Relaxed structures: Fd-3m YPt2(110) on Cmc21 ZrGeTe4(010)

2 cells of YPt2(110) on 2 of ZrGeTe4(010), with [001] along [100]; the film is strained by +4.7% and +2.8% in the plane and −2.2% along its normal. The learned potential PET-MAD placed the film on the substrate, for up to three pairs of terminations. DFT then relaxed up to 6 Å on each side of the interface, with the rest of the substrate held and the rest of the film rigid, and the same atoms of each slab alone.

The interface (12 Ge, 40 Pt, 48 Te, 20 Y and 12 Zr atoms), relaxed in r2SCAN+rVV10:
132
Lattice="7.9903 0 0 0 11.0912 0 0 0 50.4" pbc="T T F"
Te 0.006 10.726 7.251
Te 4.001 10.726 7.251
Te 0.002 2.08 8.489
Te 3.998 2.08 8.489
Te 1.993 8.044 8.845
Te 5.988 8.044 8.845
Zr 1.999 0.023 9.371
Zr 5.994 0.023 9.371
Te 1.996 4.697 10.491
Te 5.991 4.697 10.491
Ge 3.994 7.691 10.606
Ge 7.989 7.691 10.606
Ge 1.997 2.131 11.29
Ge 5.992 2.131 11.29
Te 0.003 10.258 11.409
Te 3.998 10.258 11.409
Zr 0 5.552 12.516
Zr 3.995 5.552 12.516
Te 0 2.52 13.034
Te 3.995 2.52 13.034
Te 1.998 7.613 13.367
Te 5.993 7.613 13.367
Te 1.998 5.219 14.7
Te 5.993 5.219 14.7
Te 1.998 10.764 15.293
Te 5.993 10.764 15.293
Te 1.998 2.068 16.626
Te 5.993 2.068 16.626
Te 0 8.065 16.958
Te 3.995 8.065 16.958
Zr 0 0.006 17.477
Zr 3.995 0.006 17.477
Te 0 4.695 18.61
Te 3.995 4.695 18.61
Ge 1.998 7.665 18.709
Ge 5.993 7.665 18.709
Ge 0 2.119 19.411
Ge 3.995 2.119 19.411
Te 1.998 10.241 19.51
Te 5.993 10.241 19.51
Zr 1.998 5.552 20.644
Zr 5.993 5.552 20.644
Te 1.998 2.52 21.162
Te 5.993 2.52 21.162
Te 0 7.613 21.494
Te 3.995 7.613 21.494
Te 0 5.219 22.828
Te 3.995 5.219 22.828
Te 0 10.764 23.42
Te 3.995 10.764 23.42
Te 0 2.068 24.754
Te 3.995 2.068 24.754
Te 1.998 8.065 25.086
Te 5.993 8.065 25.086
Zr 5.968 0.008 25.563
Zr 2.015 11.079 25.57
Te 6.08 4.686 26.627
Te 2.071 4.689 26.9
Ge 3.994 7.658 26.879
Ge 7.987 7.692 26.896
Ge 2.122 2.055 27.495
Ge 6.013 2.131 27.494
Te 3.999 10.251 27.587
Te 7.941 10.296 27.593
Zr 4.297 5.384 28.801
Zr 7.849 5.554 28.849
Te 0.107 2.55 29.207
Te 3.999 2.365 29.427
Te 5.944 7.711 29.533
Te 2.089 5.886 30.639
Te 1.865 9.56 30.593
Y 6.987 10.365 30.831
Te 6.064 4.594 30.966
Pt 7.693 1.887 31.64
Pt 7.805 7.528 31.554
Pt 4.135 10.083 31.677
Pt 3.4 3.623 31.871
Y 2.335 1.095 32.665
Y 0.957 4.463 33.096
Y 2.666 7.795 33.051
Pt 5.871 0.51 33.159
Pt 6.07 6.033 33.232
Pt 5.962 8.752 33.176
Pt 5.8 3.2 33.336
Pt 3.803 4.809 34.242
Pt 7.984 1.926 34.277
Pt 0.082 7.425 34.261
Pt 3.938 10.137 34.326
Y 7.284 10.212 35.232
Y 4.743 1.831 35.539
Pt 1.966 0.526 35.64
Y 4.971 7.464 35.619
Pt 1.922 3.288 35.676
Y 6.806 4.613 35.664
Pt 1.908 6.05 35.709
Pt 1.966 8.814 35.739
Pt 7.914 1.893 36.903
Pt 3.918 4.67 36.903
Pt 7.914 7.438 36.903
Pt 3.918 10.216 36.903
Pt 5.916 0.508 38.223
Y 2.885 1.892 38.223
Pt 5.915 3.28 38.22
Y 0.954 4.668 38.221
Pt 5.916 6.054 38.223
Y 2.885 7.438 38.223
Pt 5.915 8.826 38.22
Y 0.954 10.214 38.221
Pt 7.9 1.898 39.573
Pt 3.931 4.668 39.577
Pt 7.9 7.443 39.573
Pt 3.931 10.213 39.577
Y 4.99 1.895 40.655
Y 6.846 4.667 40.657
Y 4.99 7.44 40.655
Y 6.846 10.213 40.657
Pt 1.912 0.503 40.777
Pt 1.922 3.278 40.778
Pt 1.912 6.049 40.777
Pt 1.922 8.823 40.778
Pt 0.177 1.895 42.426
Pt 3.65 4.671 42.431
Pt 0.177 7.441 42.426
Pt 3.65 10.216 42.431
Pt 5.913 0.509 42.954
Pt 5.913 3.281 42.954
Pt 5.913 6.055 42.954
Pt 5.913 8.827 42.954
Y 3.023 1.898 43.235
Y 0.812 4.668 43.237
Y 3.023 7.444 43.235
Y 0.812 10.214 43.237

The strained slab of Fd-3m YPt2(110) alone (40 Pt and 20 Y atoms), relaxed in r2SCAN+rVV10:
60
Lattice="7.9903 0 0 0 11.0912 0 0 0 25.6" pbc="T T F"
Pt 0.439 2.332 7.08
Pt 3.41 5.111 7.089
Pt 0.439 7.877 7.081
Pt 3.408 10.656 7.088
Y 2.992 2.15 8.145
Y 0.854 4.927 8.125
Y 2.993 7.697 8.145
Y 0.853 10.472 8.126
Pt 5.759 0.649 8.529
Pt 6.107 3.421 8.528
Pt 5.758 6.195 8.529
Pt 6.107 8.967 8.528
Pt 7.983 1.798 9.565
Pt 3.886 4.567 9.565
Pt 7.982 7.343 9.565
Pt 3.886 10.114 9.565
Pt 2.038 0.58 10.91
Y 4.934 1.953 10.905
Pt 1.841 3.353 10.914
Y 6.931 4.726 10.906
Pt 2.038 6.126 10.909
Y 4.935 7.499 10.906
Pt 1.841 8.899 10.913
Y 6.93 10.272 10.907
Pt 7.934 1.858 12.177
Pt 3.937 4.635 12.177
Pt 7.934 7.403 12.177
Pt 3.937 10.181 12.177
Pt 5.935 0.473 13.496
Y 2.904 1.857 13.497
Pt 5.934 3.245 13.494
Y 0.973 4.633 13.495
Pt 5.935 6.019 13.496
Y 2.904 7.403 13.497
Pt 5.934 8.791 13.494
Y 0.973 10.179 13.495
Pt 7.919 1.863 14.847
Pt 7.919 7.408 14.847
Pt 3.95 4.633 14.851
Pt 3.95 10.178 14.851
Y 5.009 1.86 15.929
Y 6.865 4.632 15.931
Y 5.009 7.405 15.929
Y 6.865 10.178 15.931
Pt 1.931 0.468 16.051
Pt 1.941 3.243 16.052
Pt 1.931 6.014 16.051
Pt 1.941 8.788 16.052
Pt 0.197 1.86 17.7
Pt 3.67 4.636 17.704
Pt 0.197 7.406 17.7
Pt 3.67 10.181 17.704
Pt 5.933 0.474 18.227
Pt 5.933 3.246 18.228
Pt 5.933 6.02 18.227
Pt 5.933 8.792 18.228
Y 3.042 1.863 18.508
Y 0.832 4.633 18.511
Y 3.042 7.409 18.508
Y 0.832 10.179 18.511

The interface (12 Ge, 40 Pt, 48 Te, 20 Y and 12 Zr atoms), relaxed in r2SCAN+rVV10:
132
Lattice="7.9903 0 0 0 11.0912 0 0 0 50.4" pbc="T T F"
Te 0.006 10.726 6.619
Te 4.001 10.726 6.619
Te 0.002 2.08 7.857
Te 3.998 2.08 7.857
Te 1.993 8.044 8.214
Te 5.988 8.044 8.214
Zr 1.999 0.023 8.74
Zr 5.994 0.023 8.74
Te 1.996 4.697 9.859
Te 5.991 4.697 9.859
Ge 3.994 7.691 9.975
Ge 7.989 7.691 9.975
Ge 1.997 2.131 10.659
Ge 5.992 2.131 10.659
Te 0.003 10.258 10.778
Te 3.998 10.258 10.778
Zr 0 5.552 11.885
Zr 3.995 5.552 11.885
Te 0 2.52 12.403
Te 3.995 2.52 12.403
Te 1.998 7.613 12.735
Te 5.993 7.613 12.735
Te 1.998 5.219 14.069
Te 5.993 5.219 14.069
Te 1.998 10.764 14.661
Te 5.993 10.764 14.661
Te 1.998 2.068 15.995
Te 5.993 2.068 15.995
Te 0 8.065 16.327
Te 3.995 8.065 16.327
Zr 0 0.006 16.845
Zr 3.995 0.006 16.845
Te 0 4.695 17.979
Te 3.995 4.695 17.979
Ge 1.998 7.665 18.078
Ge 5.993 7.665 18.078
Ge 0 2.119 18.78
Ge 3.995 2.119 18.78
Te 1.998 10.241 18.879
Te 5.993 10.241 18.879
Zr 1.998 5.552 20.012
Zr 5.993 5.552 20.012
Te 1.998 2.52 20.531
Te 5.993 2.52 20.531
Te 0 7.613 20.863
Te 3.995 7.613 20.863
Te 0 5.219 22.196
Te 3.995 5.219 22.196
Te 0 10.764 22.789
Te 3.995 10.764 22.789
Te 0 2.068 24.122
Te 3.995 2.068 24.122
Te 1.998 8.065 24.455
Te 5.993 8.065 24.455
Zr 5.984 0.003 24.94
Zr 2.018 11.084 24.924
Te 6.002 4.745 26.222
Ge 3.983 7.668 26.245
Te 2.064 4.74 26.305
Ge 7.974 7.679 26.25
Ge 2.172 2.069 26.785
Ge 6.041 2.12 26.809
Te 3.987 10.261 26.96
Te 7.98 10.275 26.994
Zr 0.022 5.624 28.312
Zr 4.063 5.519 28.36
Te 0.166 2.557 28.488
Te 4.089 2.357 28.632
Te 5.851 7.745 28.809
Te 1.905 7.781 29.138
Te 6.155 4.537 30.235
Y 7.27 10.119 30.276
Pt 7.721 1.63 30.831
Te 2.649 4.505 30.799
Pt 7.693 7.358 30.778
Y 2.338 1.474 32.128
Y 2.45 7.659 32.21
Pt 5.639 0.522 32.34
Pt 5.657 8.845 32.316
Y 0.328 4.706 32.494
Pt 5.675 6.133 32.459
Pt 5.47 3.257 32.617
Pt 7.731 1.946 33.419
Pt 3.41 4.925 33.39
Pt 7.81 7.483 33.409
Pt 3.6 10.206 33.383
Y 7.102 10.23 34.339
Pt 1.708 0.561 34.827
Y 4.617 1.742 34.814
Pt 1.64 3.304 34.847
Y 4.693 7.634 34.805
Y 6.332 4.689 34.934
Pt 1.723 8.824 34.86
Pt 1.513 6.068 34.968
Pt 7.554 7.594 36.049
Pt 7.607 1.917 36.066
Pt 3.611 4.728 36.064
Pt 3.614 10.249 36.13
Pt 5.593 0.56 37.386
Y 2.561 1.944 37.386
Pt 5.591 3.332 37.383
Y 0.631 4.72 37.384
Pt 5.593 6.106 37.386
Y 2.561 7.489 37.386
Pt 5.591 8.877 37.383
Y 0.631 10.266 37.384
Pt 7.576 1.949 38.688
Pt 7.576 7.495 38.688
Pt 3.646 4.719 38.767
Pt 3.646 10.264 38.767
Pt 1.598 0.556 39.922
Y 4.663 1.945 39.869
Pt 1.602 3.335 39.923
Y 6.579 4.717 39.885
Pt 1.598 6.102 39.922
Y 4.663 7.491 39.869
Pt 1.602 8.881 39.923
Y 6.579 10.263 39.885
Pt 7.681 1.948 41.316
Pt 7.681 7.494 41.316
Pt 3.309 4.723 41.577
Pt 3.309 10.268 41.577
Pt 5.551 0.546 42.181
Pt 5.548 3.348 42.181
Pt 5.551 6.092 42.181
Pt 5.548 8.893 42.181
Y 2.756 1.945 42.562
Y 0.497 4.719 42.648
Y 2.756 7.491 42.562
Y 0.497 10.264 42.648
Pt 0.394 1.947 43.809
Pt 0.394 7.493 43.809

The strained slab of Fd-3m YPt2(110) alone (40 Pt and 20 Y atoms), relaxed in r2SCAN+rVV10:
60
Lattice="7.9903 0 0 0 11.0912 0 0 0 25.92" pbc="T T F"
Pt 0.439 1.953 6.53
Pt 0.439 7.498 6.53
Y 2.745 1.952 7.845
Y 0.559 4.724 7.773
Y 2.745 7.497 7.845
Y 0.559 10.27 7.773
Pt 5.528 0.546 8.178
Pt 5.526 3.357 8.178
Pt 5.528 6.092 8.178
Pt 5.526 8.903 8.178
Pt 3.307 4.725 8.818
Pt 3.307 10.271 8.818
Pt 7.667 1.954 9.024
Pt 7.667 7.499 9.024
Pt 1.584 0.558 10.437
Pt 1.589 3.342 10.439
Pt 1.584 6.103 10.437
Pt 1.589 8.887 10.439
Y 4.662 1.951 10.493
Y 6.59 4.724 10.452
Y 4.662 7.497 10.493
Y 6.59 10.27 10.452
Pt 7.56 1.952 11.646
Pt 3.634 4.727 11.625
Pt 7.56 7.497 11.646
Pt 3.634 10.272 11.625
Pt 5.595 0.566 12.974
Y 2.563 1.949 12.974
Pt 5.593 3.337 12.971
Y 0.633 4.726 12.972
Pt 5.595 6.111 12.974
Y 2.563 7.495 12.974
Pt 5.593 8.883 12.971
Y 0.633 10.271 12.972
Pt 7.578 1.954 14.275
Pt 7.578 7.5 14.275
Pt 3.648 4.724 14.354
Pt 3.648 10.27 14.354
Pt 1.599 0.562 15.51
Y 4.665 1.951 15.457
Pt 1.604 3.341 15.511
Y 6.581 4.723 15.472
Pt 1.599 6.107 15.51
Y 4.665 7.496 15.457
Pt 1.604 8.886 15.511
Y 6.581 10.268 15.472
Pt 7.683 1.953 16.904
Pt 7.683 7.499 16.904
Pt 3.311 4.728 17.165
Pt 3.311 10.274 17.165
Pt 5.552 0.552 17.768
Pt 5.55 3.353 17.769
Pt 5.552 6.097 17.768
Pt 5.55 8.899 17.769
Y 2.758 1.951 18.149
Y 2.758 7.496 18.149
Y 0.498 4.724 18.236
Y 0.498 10.27 18.236
Pt 0.396 1.953 19.396
Pt 0.396 7.498 19.396

The interface (12 Ge, 40 Pt, 48 Te, 20 Y and 12 Zr atoms), relaxed in r2SCAN+rVV10:
132
Lattice="7.9903 0 0 0 11.0912 0 0 0 50.4" pbc="T T F"
Te 0.006 10.726 6.805
Te 4.001 10.726 6.805
Te 0.002 2.08 8.042
Te 3.998 2.08 8.042
Te 1.993 8.044 8.399
Te 5.988 8.044 8.399
Zr 1.999 0.023 8.925
Zr 5.994 0.023 8.925
Te 1.996 4.697 10.045
Te 5.991 4.697 10.045
Ge 3.994 7.691 10.161
Ge 7.989 7.691 10.161
Ge 1.997 2.131 10.844
Ge 5.992 2.131 10.844
Te 0.003 10.258 10.963
Te 3.998 10.258 10.963
Zr 0 5.552 12.07
Zr 3.995 5.552 12.07
Te 0 2.52 12.588
Te 3.995 2.52 12.588
Te 1.998 7.613 12.921
Te 5.993 7.613 12.921
Te 1.998 5.219 14.254
Te 5.993 5.219 14.254
Te 1.998 10.764 14.847
Te 5.993 10.764 14.847
Te 1.998 2.068 16.18
Te 5.993 2.068 16.18
Te 0 8.065 16.512
Te 3.995 8.065 16.512
Zr 0 0.006 17.03
Zr 3.995 0.006 17.03
Te 0 4.695 18.164
Te 3.995 4.695 18.164
Ge 1.998 7.665 18.263
Ge 5.993 7.665 18.263
Ge 0 2.119 18.965
Ge 3.995 2.119 18.965
Te 1.998 10.241 19.064
Te 5.993 10.241 19.064
Zr 1.998 5.552 20.198
Zr 5.993 5.552 20.198
Te 1.998 2.52 20.716
Te 5.993 2.52 20.716
Te 0 7.613 21.048
Te 3.995 7.613 21.048
Te 0 5.219 22.381
Te 3.995 5.219 22.381
Te 0 10.764 22.974
Te 3.995 10.764 22.974
Te 0 2.068 24.308
Te 3.995 2.068 24.308
Te 1.998 8.065 24.64
Te 5.993 8.065 24.64
Zr 1.993 11.083 25.114
Zr 5.996 11.085 25.129
Te 1.989 4.722 26.411
Te 5.957 4.688 26.416
Ge 0.001 7.697 26.405
Ge 4.014 7.677 26.438
Ge 1.977 2.083 26.987
Ge 5.944 2.049 27.057
Te 0.004 10.265 27.146
Te 4.008 10.263 27.167
Zr 7.969 5.591 28.424
Zr 3.964 5.589 28.484
Te 0.005 2.34 28.788
Te 3.913 2.383 28.823
Te 6.04 7.735 29.032
Te 2.08 7.847 29.154
Te 6.009 4.549 30.295
Te 1.755 4.597 30.555
Y 4.495 9.438 30.988
Y 1.724 1.608 31.994
Y 1.584 7.343 32.124
Pt 6.542 0.232 32.297
Y 3.939 4.525 32.439
Pt 6.783 8.61 32.39
Pt 6.665 2.95 32.463
Pt 6.659 5.909 32.56
Pt 4.401 1.612 33.054
Pt 4.434 7.415 33.069
Pt 0.84 10.145 33.126
Pt 0.875 4.391 33.209
Y 5.398 10.018 34.471
Pt 2.617 0.351 34.696
Y 7.7 1.522 34.678
Pt 2.753 3.093 34.715
Pt 2.693 5.889 34.688
Pt 2.59 8.65 34.652
Y 5.964 4.389 34.825
Y 7.638 7.349 34.799
Pt 4.73 1.642 35.844
Pt 0.708 4.451 35.878
Pt 4.687 7.299 35.852
Pt 0.643 10.013 35.876
Pt 6.69 0.309 37.205
Y 1.73 1.697 37.206
Pt 6.692 3.083 37.208
Y 3.661 4.467 37.208
Pt 6.69 5.855 37.205
Y 1.73 7.243 37.206
Pt 6.692 8.629 37.208
Y 3.661 10.012 37.208
Pt 4.695 1.694 38.527
Pt 0.698 4.472 38.527
Pt 4.695 7.24 38.527
Pt 0.698 10.018 38.527
Pt 2.692 0.318 39.775
Y 7.673 1.695 39.788
Pt 2.701 3.09 39.776
Y 5.705 4.469 39.789
Pt 2.692 5.864 39.775
Y 7.673 7.241 39.788
Pt 2.701 8.635 39.776
Y 5.705 10.015 39.789
Pt 4.62 1.694 41.136
Pt 0.776 4.469 41.134
Pt 4.62 7.239 41.136
Pt 0.776 10.015 41.134
Pt 6.693 0.311 42.156
Pt 6.69 3.085 42.154
Pt 6.693 5.856 42.156
Pt 6.69 8.631 42.154
Y 1.548 1.698 42.67
Y 3.813 4.471 42.664
Y 1.548 7.244 42.67
Y 3.813 10.016 42.664
Pt 4.097 1.706 43.652
Pt 1.262 4.473 43.66
Pt 4.097 7.252 43.652
Pt 1.262 10.019 43.66

The strained slab of Fd-3m YPt2(110) alone (40 Pt and 20 Y atoms), relaxed in r2SCAN+rVV10:
60
Lattice="7.9903 0 0 0 11.0912 0 0 0 25.6" pbc="T T F"
Y 1.606 1.669 7.107
Y 3.837 4.444 7.107
Y 1.605 7.215 7.107
Y 3.837 9.988 7.108
Pt 6.723 0.306 7.335
Pt 6.71 3.079 7.335
Pt 6.721 5.851 7.335
Pt 6.709 8.624 7.336
Pt 4.472 1.681 7.919
Pt 0.97 4.455 7.92
Pt 4.47 7.227 7.919
Pt 0.971 9.999 7.92
Pt 2.766 0.244 9.542
Pt 2.677 3.017 9.54
Pt 2.766 5.79 9.543
Pt 2.676 8.562 9.542
Y 7.642 1.691 9.64
Y 5.792 4.462 9.641
Y 7.639 7.236 9.639
Y 5.793 10.011 9.641
Pt 4.747 1.695 10.719
Pt 0.696 4.465 10.719
Pt 4.747 7.241 10.719
Pt 0.696 10.012 10.719
Pt 6.716 0.295 12.08
Y 1.755 1.683 12.081
Pt 6.717 3.069 12.083
Y 3.686 4.452 12.083
Pt 6.716 5.841 12.08
Y 1.755 7.229 12.081
Pt 6.717 8.614 12.083
Y 3.686 9.998 12.083
Pt 4.721 1.68 13.402
Pt 0.724 4.458 13.402
Pt 4.721 7.226 13.402
Pt 0.724 10.004 13.402
Pt 2.718 0.304 14.65
Y 7.698 1.681 14.663
Pt 2.727 3.076 14.651
Y 5.73 4.455 14.664
Pt 2.718 5.85 14.65
Y 7.698 7.227 14.663
Pt 2.727 8.621 14.651
Y 5.73 10.001 14.664
Pt 4.645 1.68 16.011
Pt 0.801 4.455 16.009
Pt 4.645 7.225 16.011
Pt 0.801 10.001 16.009
Pt 6.719 0.297 17.03
Pt 6.715 3.071 17.029
Pt 6.719 5.842 17.03
Pt 6.715 8.617 17.029
Y 1.574 1.684 17.544
Y 3.839 4.457 17.538
Y 1.574 7.229 17.544
Y 3.839 10.002 17.538
Pt 4.123 1.692 18.527
Pt 1.288 4.459 18.535
Pt 4.123 7.238 18.527
Pt 1.288 10.005 18.535
